Relaxed crystal structures

Zr3Ni4Sb4 (I-42m), relaxed in r2SCAN:
{"group": "I-42m", "cell": {"a": 6.071, "c": 12.002}, "sites": [["Zr", "2a", 0, 0, 0], ["Zr", "4d", 0, 0.5, 0.25], ["Ni", "8i", 0.2396, 0.2396, 0.1289], ["Sb", "4c", 0, 0.5, 0], ["Sb", "4e", 0, 0, 0.2629]]}

BaThSb2 (R-3m), relaxed in r2SCAN:
{"group": "R-3m", "cell": {"a": 4.692, "c": 23.962}, "sites": [["Ba", "3a", 0, 0, 0], ["Th", "3b", 0, 0, 0.5], ["Sb", "6c", 0, 0, 0.239]]}

Sr3Cd2Sb4 (C2/m), relaxed in r2SCAN:
{"group": "C2/m", "cell": {"a": 17.322, "b": 4.75, "c": 7.577, "beta": 112.49}, "sites": [["Sr", "2a", 0, 0, 0], ["Sr", "4i", 0.1406, 0, 0.5853], ["Cd", "4i", 0.3305, 0, 0.0245], ["Sb", "4i", 0.2086, 0, 0.2148], ["Sb", "4i", 0.4987, 0, 0.6869]]}

BaThSb2 (I41/amd), relaxed in r2SCAN:
{"group": "I4_1/amd", "origin": 1, "cell": {"a": 6.672, "c": 13.522}, "sites": [["Th", "4a", 0, 0, 0], ["Ba", "4b", 0, 0, 0.5], ["Sb", "8e", 0, 0, 0.2335]]}
